Relaxed structures from a DFT study of the hcp Ru(0001) / 7 atomic planes of N-terminated rock-salt TiN(111) / bcc Mo(110) junction

They can include metastable forms and reference structures, such as a clean host or a free molecule. Learned potentials proposed many of the starting structures, and made any amorphous part.

The stack (Mo67N48Ru75Ti36), relaxed in r2SCAN under constraints:
226
Lattice="8.0601 0 0 1.6828 11.7742 0 0 0 41" pbc="T T F"
Ru 2.737 1.567 6.5
Ru 5.424 1.567 6.5
Ru 8.111 1.567 6.5
Ru 1.462 3.922 6.5
Ru 4.148 3.922 6.5
Ru 6.835 3.922 6.5
Ru 2.873 6.277 6.5
Ru 5.56 6.277 6.5
Ru 8.246 6.277 6.5
Ru 1.598 8.632 6.5
Ru 4.284 8.632 6.5
Ru 6.971 8.632 6.5
Ru 3.009 10.987 6.5
Ru 5.696 10.987 6.5
Ru 8.382 10.987 6.5
Ru 2.681 0.002 8.632
Ru 5.368 0.002 8.632
Ru 8.055 0.002 8.632
Ru 1.406 2.357 8.632
Ru 4.093 2.357 8.632
Ru 6.779 2.357 8.632
Ru 2.817 4.712 8.632
Ru 5.504 4.712 8.632
Ru 8.191 4.712 8.632
Ru 1.542 7.067 8.632
Ru 4.228 7.067 8.632
Ru 6.915 7.067 8.632
Ru 2.953 9.422 8.632
Ru 5.64 9.422 8.632
Ru 8.326 9.422 8.632
Ru 5.561 6.275 10.747
Ru 2.74 1.567 10.774
Ru 5.428 1.565 10.778
Ru 8.114 1.572 10.758
Ru 1.475 3.919 10.764
Ru 4.159 3.915 10.756
Ru 6.839 3.924 10.755
Ru 2.88 6.27 10.767
Ru 8.244 6.274 10.769
Ru 1.599 8.634 10.767
Ru 4.284 8.643 10.757
Ru 6.964 8.629 10.759
Ru 3.008 10.992 10.751
Ru 5.698 10.984 10.769
Ru 8.388 10.985 10.752
Ru 2.701 0.001 12.918
Ru 8.062 0.025 12.884
Ru 4.102 2.336 12.924
Ru 1.416 2.367 12.931
Ru 6.796 2.359 12.914
Ru 2.827 4.691 12.904
Ru 5.517 4.71 12.885
Ru 8.22 4.698 12.899
Ru 1.544 7.056 12.88
Ru 4.236 7.096 12.887
Ru 6.912 7.083 12.908
Ru 2.96 9.417 12.909
Ru 5.628 9.413 12.918
Ru 8.301 9.406 12.888
Ru 7.045 11.761 12.913
Ru 4.24 3.878 14.948
Ru 2.844 6.237 14.933
Ru 5.5 6.274 14.939
Ru 8.24 6.312 14.947
Ru 1.626 8.599 14.928
Ru 8.395 10.922 14.936
Ru 2.999 11.049 14.931
Ru 2.751 1.541 15.021
Ru 5.446 1.506 15.018
Ru 8.043 1.565 15.005
Ru 6.901 4.018 14.961
Ru 1.568 3.955 15.102
Ru 6.97 8.564 15.057
Ru 4.189 8.65 15.086
Ru 5.715 11.024 15.061
N 5.533 9.434 16.504
N 4.154 0.653 16.67
N 1.766 2.52 16.672
N 2.141 5.499 16.74
N 7.87 7.443 16.722
N 2.642 8.423 16.726
N 6.922 1.588 16.761
N 4.566 3.511 16.888
N 7.38 4.513 16.863
N 5.023 6.443 16.876
N 8.275 10.433 16.875
N 3.047 11.367 16.887
Ti 8.108 2.901 17.727
Ti 2.859 3.912 17.726
Ti 6.166 7.8 17.719
Ti 8.986 8.813 17.744
Ti 9.382 11.768 17.7
Ti 2.464 0.959 17.817
Ti 5.692 4.851 17.759
Ti 8.502 5.854 17.832
Ti 3.3 6.806 17.788
Ti 3.705 9.764 17.779
Ti 6.534 10.782 17.798
Ti 5.271 1.92 17.872
N 4.36 8.125 19.035
N 7.19 9.101 19.03
N 4.796 11.073 19.043
N 5.929 0.273 19.079
N 0.678 1.267 19.08
N 3.508 2.233 19.104
N 6.342 3.211 19.12
N 1.103 4.184 19.069
N 3.912 5.161 19.103
N 6.749 6.159 19.09
N 1.527 7.141 19.074
N 1.979 10.08 19.069
Ti 5.437 9.434 20.229
Ti 8.278 10.42 20.241
Ti 4.188 0.564 20.287
Ti 7.015 1.562 20.288
Ti 1.803 2.573 20.275
Ti 4.586 3.54 20.297
Ti 7.405 4.52 20.298
Ti 2.173 5.494 20.291
Ti 5.015 6.515 20.253
Ti 7.843 7.494 20.254
Ti 2.607 8.431 20.261
Ti 3.073 11.398 20.251
N 2.438 0.938 21.516
N 5.291 1.905 21.515
N 8.084 2.892 21.538
N 2.835 3.876 21.53
N 5.668 4.856 21.524
N 8.494 5.836 21.516
N 3.273 6.811 21.503
N 6.093 7.814 21.467
N 8.946 8.783 21.487
N 3.712 9.761 21.484
N 6.536 10.736 21.477
N 9.365 11.729 21.509
Ti 7.18 9.121 22.63
Ti 5.903 0.266 22.747
Ti 3.534 2.23 22.708
Ti 3.914 5.173 22.688
Ti 6.745 6.192 22.706
Ti 1.521 7.139 22.684
Ti 4.356 8.132 22.672
Ti 1.953 10.101 22.66
Ti 4.785 11.074 22.679
Ti 0.641 1.297 22.796
Ti 6.378 3.224 22.82
Ti 1.042 4.153 22.835
N 4.208 0.586 23.941
N 7.047 1.551 23.926
N 1.817 2.568 23.891
N 7.386 4.581 23.907
N 2.148 5.548 23.936
N 4.991 6.537 23.897
N 7.844 7.535 23.88
N 2.65 8.486 23.872
N 5.497 9.454 23.868
N 8.321 10.394 23.866
N 3.099 11.374 23.894
N 4.565 3.543 23.95
Mo 2.517 1.013 25.069
Mo 5.394 1.966 25.082
Mo 2.824 3.989 25.135
Mo 5.647 4.965 25.09
Mo 8.406 5.945 25.115
Mo 6.106 7.868 25.142
Mo 9.007 8.813 25.134
Mo 3.807 9.764 25.139
Mo 6.651 10.746 25.132
Mo 9.482 11.689 25.117
Mo 3.234 6.909 25.16
Mo 4.764 0.563 27.436
Mo 7.806 1.428 27.374
Mo 0.741 3.92 27.402
Mo 3.789 4.78 27.436
Mo 6.765 5.614 27.417
Mo 1.69 6.444 27.395
Mo 4.667 7.307 27.403
Mo 7.638 8.148 27.398
Mo 2.543 8.983 27.419
Mo 5.522 9.818 27.431
Mo 8.5 10.651 27.447
Mo 3.427 11.509 27.416
Mo 2.778 2.255 27.462
Mo 5.809 3.083 27.451
Mo 3.317 0.135 29.689
Mo 6.318 0.988 29.685
Mo 1.256 1.82 29.687
Mo 4.259 2.676 29.695
Mo 7.266 3.518 29.679
Mo 2.19 4.351 29.666
Mo 5.207 5.2 29.696
Mo 8.208 6.034 29.671
Mo 3.142 6.867 29.678
Mo 6.137 7.71 29.679
Mo 9.129 8.543 29.678
Mo 4.059 9.384 29.68
Mo 7.057 10.226 29.685
Mo 2 11.08 29.675
Mo 4.821 0.564 31.937
Mo 7.819 1.405 31.937
Mo 2.758 2.246 31.937
Mo 5.757 3.088 31.937
Mo 0.696 3.929 31.937
Mo 3.694 4.77 31.937
Mo 6.693 5.611 31.937
Mo 1.632 6.452 31.937
Mo 4.631 7.293 31.937
Mo 7.63 8.134 31.937
Mo 2.568 8.975 31.937
Mo 5.567 9.816 31.937
Mo 8.566 10.657 31.937
Mo 3.505 11.498 31.937
Mo 3.321 0.144 34.201
Mo 6.32 0.985 34.201
Mo 1.259 1.826 34.201
Mo 4.258 2.667 34.201
Mo 7.256 3.508 34.201
Mo 2.195 4.349 34.201
Mo 5.194 5.19 34.201
Mo 8.193 6.031 34.201
Mo 3.131 6.872 34.201
Mo 6.13 7.713 34.201
Mo 9.129 8.554 34.201
Mo 4.068 9.395 34.201
Mo 7.066 10.236 34.201
Mo 2.005 11.077 34.201

One of the parted halves (Ru75), relaxed in r2SCAN with the first 30 atoms held:
75
Lattice="8.0601 0 0 1.6828 11.7742 0 0 0 41" pbc="T T F"
Ru 2.737 1.567 6.5
Ru 5.424 1.567 6.5
Ru 8.111 1.567 6.5
Ru 1.462 3.922 6.5
Ru 4.148 3.922 6.5
Ru 6.835 3.922 6.5
Ru 2.873 6.277 6.5
Ru 5.56 6.277 6.5
Ru 8.246 6.277 6.5
Ru 1.598 8.632 6.5
Ru 4.284 8.632 6.5
Ru 6.971 8.632 6.5
Ru 3.009 10.987 6.5
Ru 5.696 10.987 6.5
Ru 8.382 10.987 6.5
Ru 2.681 0.002 8.632
Ru 5.368 0.002 8.632
Ru 8.055 0.002 8.632
Ru 1.406 2.357 8.632
Ru 4.093 2.357 8.632
Ru 6.779 2.357 8.632
Ru 2.817 4.712 8.632
Ru 5.504 4.712 8.632
Ru 8.191 4.712 8.632
Ru 1.542 7.067 8.632
Ru 4.228 7.067 8.632
Ru 6.915 7.067 8.632
Ru 2.953 9.422 8.632
Ru 5.64 9.422 8.632
Ru 8.326 9.422 8.632
Ru 2.739 1.565 10.763
Ru 5.426 1.566 10.763
Ru 8.112 1.566 10.763
Ru 1.464 3.921 10.763
Ru 4.151 3.921 10.763
Ru 6.837 3.92 10.763
Ru 2.875 6.275 10.763
Ru 5.562 6.275 10.763
Ru 8.248 6.275 10.763
Ru 1.6 8.63 10.763
Ru 4.286 8.63 10.763
Ru 6.973 8.63 10.763
Ru 3.011 10.985 10.763
Ru 5.698 10.985 10.763
Ru 8.384 10.985 10.763
Ru 2.684 0.001 12.911
Ru 5.37 0.001 12.911
Ru 8.057 0.001 12.911
Ru 1.408 2.356 12.911
Ru 4.095 2.356 12.911
Ru 6.781 2.356 12.911
Ru 2.819 4.711 12.911
Ru 5.506 4.711 12.911
Ru 8.193 4.711 12.911
Ru 1.544 7.066 12.911
Ru 4.231 7.066 12.911
Ru 6.917 7.066 12.911
Ru 2.955 9.421 12.911
Ru 5.642 9.42 12.911
Ru 8.329 9.42 12.911
Ru 2.746 1.562 14.962
Ru 5.433 1.562 14.962
Ru 8.119 1.562 14.962
Ru 1.471 3.917 14.962
Ru 4.158 3.917 14.962
Ru 6.844 3.918 14.962
Ru 2.882 6.272 14.962
Ru 5.569 6.272 14.962
Ru 8.256 6.272 14.962
Ru 1.607 8.627 14.962
Ru 4.294 8.626 14.962
Ru 6.98 8.626 14.962
Ru 3.018 10.982 14.962
Ru 5.705 10.982 14.962
Ru 8.391 10.982 14.962

One of the parted halves (Mo68N48Ti36), relaxed in r2SCAN with the first 28 atoms held:
152
Lattice="8.0601 0 0 1.6828 11.7742 0 0 0 41" pbc="T T F"
Mo 4.139 0.056 31.982
Mo 7.138 0.897 31.982
Mo 2.077 1.738 31.982
Mo 5.076 2.579 31.982
Mo 8.074 3.42 31.982
Mo 3.013 4.261 31.982
Mo 6.012 5.102 31.982
Mo 0.951 5.943 31.982
Mo 3.95 6.784 31.982
Mo 6.948 7.625 31.982
Mo 1.887 8.466 31.982
Mo 4.886 9.307 31.982
Mo 7.885 10.148 31.982
Mo 2.823 10.989 31.982
Mo 5.639 0.477 34.246
Mo 0.577 1.318 34.246
Mo 3.576 2.159 34.246
Mo 6.575 3 34.246
Mo 1.514 3.841 34.246
Mo 4.513 4.682 34.246
Mo 7.511 5.523 34.246
Mo 2.45 6.364 34.246
Mo 5.449 7.205 34.246
Mo 8.448 8.046 34.246
Mo 3.386 8.887 34.246
Mo 6.385 9.728 34.246
Mo 9.384 10.569 34.246
Mo 4.323 11.41 34.246
N 6.888 0.651 16.838
N 1.658 1.633 16.84
N 4.487 2.614 16.842
N 7.314 3.594 16.85
N 8.146 9.472 16.849
N 2.913 10.456 16.844
N 5.742 11.441 16.839
N 2.08 4.572 16.857
N 4.905 5.55 16.862
N 7.729 6.529 16.864
N 2.494 7.508 16.861
N 5.32 8.489 16.856
Ti 2.347 0.026 17.57
Ti 5.178 1.005 17.571
Ti 8.011 1.984 17.575
Ti 2.782 2.963 17.58
Ti 5.61 3.944 17.586
Ti 8.435 4.925 17.59
Ti 3.199 5.907 17.593
Ti 6.022 6.889 17.592
Ti 8.845 7.873 17.586
Ti 3.61 8.856 17.58
Ti 6.434 9.839 17.575
Ti 9.261 10.821 17.571
N 0.539 0.299 19.108
N 3.364 1.289 19.112
N 6.185 2.272 19.123
N 0.945 3.25 19.134
N 3.772 4.222 19.143
N 7.025 8.133 19.146
N 1.794 9.115 19.135
N 4.624 10.1 19.121
N 7.456 11.086 19.111
N 6.599 5.197 19.153
N 1.366 6.175 19.157
N 4.194 7.153 19.154
Ti 6.873 0.626 20.239
Ti 1.651 1.593 20.242
Ti 4.481 2.573 20.234
Ti 7.316 3.559 20.235
Ti 2.073 4.547 20.246
Ti 2.449 7.513 20.245
Ti 5.274 8.494 20.244
Ti 8.105 9.481 20.232
Ti 2.887 10.456 20.229
Ti 5.721 11.425 20.237
Ti 4.878 5.541 20.255
Ti 7.691 6.527 20.251
N 5.117 0.96 21.478
N 7.939 1.944 21.487
N 2.702 2.926 21.5
N 5.521 3.902 21.515
N 8.341 4.881 21.521
N 3.11 5.857 21.52
N 5.942 6.835 21.514
N 8.769 7.818 21.508
N 3.538 8.802 21.497
N 6.375 9.783 21.486
N 9.206 10.762 21.479
N 3.972 11.747 21.473
Ti 0.539 0.312 22.662
Ti 3.36 1.283 22.673
Ti 6.177 2.253 22.698
Ti 0.932 3.228 22.715
Ti 3.75 4.214 22.733
Ti 6.579 5.203 22.743
Ti 1.365 6.182 22.733
Ti 4.193 7.17 22.717
Ti 7.016 8.154 22.703
Ti 1.788 9.139 22.69
Ti 4.622 10.136 22.667
Ti 7.451 11.114 22.662
N 6.922 0.618 23.895
N 1.687 1.583 23.906
N 4.496 2.557 23.926
N 7.302 3.536 23.939
N 2.39 7.554 23.944
N 5.251 8.543 23.913
N 8.122 9.517 23.899
N 2.923 10.48 23.894
N 5.77 11.438 23.892
N 2.038 4.525 23.959
N 4.846 5.524 23.962
N 7.634 6.555 23.96
Mo 8.073 1.937 25.132
Mo 2.822 2.935 25.127
Mo 5.628 3.938 25.127
Mo 8.4 4.979 25.102
Mo 3.125 5.988 25.101
Mo 5.251 0.957 25.153
Mo 5.846 6.981 25.16
Mo 8.648 7.951 25.198
Mo 3.481 8.894 25.176
Mo 6.39 9.841 25.158
Mo 9.281 10.799 25.161
Mo 4.089 11.764 25.163
Mo 1.949 8.474 27.442
Mo 4.926 9.318 27.426
Mo 7.895 10.165 27.43
Mo 2.806 10.999 27.443
Mo 4.093 0.057 27.459
Mo 7.067 0.899 27.469
Mo 1.993 1.741 27.471
Mo 5 2.585 27.47
Mo 8.036 3.428 27.462
Mo 3.028 4.271 27.477
Mo 6.067 5.109 27.505
Mo 1.029 5.946 27.491
Mo 4.027 6.786 27.474
Mo 7.024 7.628 27.461
Mo 5.629 0.467 29.723
Mo 0.568 1.308 29.724
Mo 3.569 2.149 29.727
Mo 6.569 2.993 29.731
Mo 1.508 3.841 29.731
Mo 4.509 4.69 29.735
Mo 7.516 5.536 29.737
Mo 2.464 6.381 29.738
Mo 5.469 7.22 29.735
Mo 8.468 8.055 29.726
Mo 3.401 8.888 29.716
Mo 6.392 9.724 29.713
Mo 9.383 10.562 29.715
Mo 4.315 11.401 29.719

One of the parted halves (N48Ru75Ti36), relaxed in r2SCAN with the first 30 atoms held:
159
Lattice="8.0601 0 0 1.6828 11.7742 0 0 0 41" pbc="T T F"
Ru 2.737 1.567 6.5
Ru 5.424 1.567 6.5
Ru 8.111 1.567 6.5
Ru 1.462 3.922 6.5
Ru 4.148 3.922 6.5
Ru 6.835 3.922 6.5
Ru 2.873 6.277 6.5
Ru 5.56 6.277 6.5
Ru 8.246 6.277 6.5
Ru 1.598 8.632 6.5
Ru 4.284 8.632 6.5
Ru 6.971 8.632 6.5
Ru 3.009 10.987 6.5
Ru 5.696 10.987 6.5
Ru 8.382 10.987 6.5
Ru 2.681 0.002 8.632
Ru 5.368 0.002 8.632
Ru 8.055 0.002 8.632
Ru 1.406 2.357 8.632
Ru 4.093 2.357 8.632
Ru 6.779 2.357 8.632
Ru 2.817 4.712 8.632
Ru 5.504 4.712 8.632
Ru 8.191 4.712 8.632
Ru 1.542 7.067 8.632
Ru 4.228 7.067 8.632
Ru 6.915 7.067 8.632
Ru 2.953 9.422 8.632
Ru 5.64 9.422 8.632
Ru 8.326 9.422 8.632
Ru 8.247 6.274 10.748
Ru 2.741 1.57 10.758
Ru 5.426 1.567 10.774
Ru 8.114 1.565 10.776
Ru 1.466 3.925 10.755
Ru 4.161 3.919 10.761
Ru 6.844 3.915 10.758
Ru 2.871 6.274 10.77
Ru 5.566 6.272 10.768
Ru 1.591 8.629 10.758
Ru 4.285 8.635 10.769
Ru 6.97 8.642 10.757
Ru 3.015 10.984 10.753
Ru 5.693 10.991 10.752
Ru 8.383 10.984 10.767
Ru 2.687 0.021 12.886
Ru 5.386 0 12.917
Ru 6.789 2.336 12.922
Ru 1.422 2.359 12.908
Ru 4.101 2.367 12.928
Ru 2.845 4.698 12.9
Ru 5.513 4.693 12.901
Ru 8.205 4.709 12.886
Ru 1.536 7.082 12.908
Ru 4.229 7.056 12.886
Ru 6.92 7.096 12.886
Ru 2.927 9.405 12.891
Ru 5.646 9.414 12.914
Ru 8.313 9.414 12.915
Ru 9.731 11.76 12.911
Ru 6.926 3.879 14.947
Ru 5.528 6.234 14.938
Ru 8.185 6.281 14.938
Ru 4.305 8.598 14.938
Ru 3.02 10.922 14.939
Ru 5.689 11.053 14.936
Ru 5.437 1.542 15.019
Ru 8.128 1.505 15.016
Ru 2.667 1.56 14.999
Ru 1.527 4.018 14.966
Ru 2.865 6.31 14.954
Ru 1.593 8.567 15.048
Ru 4.251 3.942 15.078
Ru 6.879 8.653 15.09
Ru 8.401 11.023 15.059
N 8.222 9.454 16.531
N 6.856 0.666 16.669
N 4.482 2.542 16.678
N 2.517 7.474 16.721
N 5.342 8.451 16.729
N 1.563 1.599 16.753
N 4.853 5.536 16.751
N 7.274 3.532 16.883
N 2.035 4.551 16.85
N 7.74 6.469 16.88
N 2.919 10.451 16.879
N 5.75 11.386 16.89
Ti 2.349 0.011 17.719
Ti 2.754 2.926 17.715
Ti 5.565 3.94 17.729
Ti 8.882 7.833 17.74
Ti 5.173 0.983 17.81
Ti 8.399 4.871 17.758
Ti 3.151 5.882 17.823
Ti 6.022 6.837 17.777
Ti 3.636 8.837 17.773
Ti 6.426 9.78 17.759
Ti 9.24 10.797 17.792
Ti 7.987 1.928 17.856
N 0.563 0.289 19.094
N 3.378 1.29 19.076
N 6.211 2.25 19.105
N 0.98 3.242 19.111
N 3.82 4.211 19.063
N 6.625 5.193 19.1
N 1.4 6.189 19.095
N 4.238 7.168 19.09
N 7.065 8.156 19.058
N 1.834 9.118 19.059
N 4.676 10.104 19.086
N 7.505 11.088 19.07
Ti 1.648 1.581 20.305
Ti 4.464 2.588 20.282
Ti 7.273 3.556 20.319
Ti 2.036 4.524 20.309
Ti 4.865 5.525 20.319
Ti 7.723 6.507 20.291
Ti 2.48 7.506 20.314
Ti 5.312 8.451 20.31
Ti 8.128 9.448 20.272
Ti 2.898 10.445 20.28
Ti 5.739 11.389 20.288
Ti 6.855 0.604 20.352
N 5.137 0.949 21.419
N 7.959 1.93 21.423
N 2.728 2.914 21.409
N 5.551 3.9 21.419
N 8.382 4.878 21.422
N 3.15 5.859 21.412
N 5.979 6.84 21.411
N 8.809 7.818 21.403
N 3.577 8.801 21.412
N 6.402 9.78 21.41
N 9.23 10.762 21.408
N 3.999 11.743 21.418
Ti 0.491 0.244 22.968
Ti 3.318 1.22 22.956
Ti 6.142 2.203 22.972
Ti 0.908 3.186 22.968
Ti 3.739 4.166 22.964
Ti 6.566 5.15 22.963
Ti 1.33 6.128 22.961
Ti 4.156 7.113 22.969
Ti 6.983 8.094 22.958
Ti 1.752 9.075 22.955
Ti 4.576 10.057 22.952
Ti 7.401 11.034 22.967
N 6.84 0.598 23.699
N 1.61 1.581 23.695
N 4.431 2.563 23.694
N 7.26 3.545 23.699
N 2.028 4.526 23.694
N 4.855 5.508 23.695
N 7.682 6.491 23.692
N 2.446 7.472 23.692
N 5.277 8.453 23.691
N 8.104 9.43 23.689
N 2.871 10.41 23.691
N 5.695 11.393 23.695

One of the parted halves (Mo70), relaxed in r2SCAN with the first 28 atoms held:
70
Lattice="8.0601 0 0 1.6828 11.7742 0 0 0 41" pbc="T T F"
Mo 4.139 0.056 31.982
Mo 7.138 0.897 31.982
Mo 2.077 1.738 31.982
Mo 5.076 2.579 31.982
Mo 8.074 3.42 31.982
Mo 3.013 4.261 31.982
Mo 6.012 5.102 31.982
Mo 0.951 5.943 31.982
Mo 3.95 6.784 31.982
Mo 6.948 7.625 31.982
Mo 1.887 8.466 31.982
Mo 4.886 9.307 31.982
Mo 7.885 10.148 31.982
Mo 2.823 10.989 31.982
Mo 5.639 0.477 34.246
Mo 0.577 1.318 34.246
Mo 3.576 2.159 34.246
Mo 6.575 3 34.246
Mo 1.514 3.841 34.246
Mo 4.513 4.682 34.246
Mo 7.511 5.523 34.246
Mo 2.45 6.364 34.246
Mo 5.449 7.205 34.246
Mo 8.448 8.046 34.246
Mo 3.386 8.887 34.246
Mo 6.385 9.728 34.246
Mo 9.384 10.569 34.246
Mo 4.323 11.41 34.246
Mo 5.638 0.475 25.279
Mo 0.576 1.317 25.28
Mo 3.575 2.158 25.281
Mo 6.574 2.999 25.28
Mo 1.513 3.84 25.279
Mo 4.511 4.681 25.278
Mo 7.511 5.521 25.278
Mo 2.449 6.362 25.279
Mo 5.448 7.203 25.28
Mo 8.446 8.045 25.28
Mo 3.386 8.886 25.279
Mo 6.384 9.728 25.279
Mo 9.383 10.568 25.279
Mo 4.321 11.409 25.279
Mo 4.139 0.055 27.451
Mo 7.138 0.897 27.451
Mo 2.076 1.738 27.451
Mo 5.075 2.579 27.451
Mo 8.074 3.42 27.451
Mo 3.013 4.261 27.451
Mo 6.011 5.101 27.451
Mo 0.95 5.943 27.451
Mo 3.949 6.783 27.451
Mo 6.948 7.625 27.451
Mo 1.887 8.465 27.451
Mo 4.885 9.307 27.451
Mo 7.884 10.148 27.451
Mo 2.823 10.989 27.451
Mo 5.638 0.476 29.719
Mo 0.577 1.317 29.719
Mo 3.576 2.158 29.719
Mo 6.575 2.999 29.719
Mo 1.513 3.84 29.719
Mo 4.512 4.681 29.719
Mo 7.511 5.523 29.719
Mo 2.45 6.363 29.719
Mo 5.448 7.205 29.719
Mo 8.447 8.045 29.719
Mo 3.386 8.886 29.719
Mo 6.385 9.727 29.719
Mo 9.383 10.569 29.719
Mo 4.322 11.409 29.719
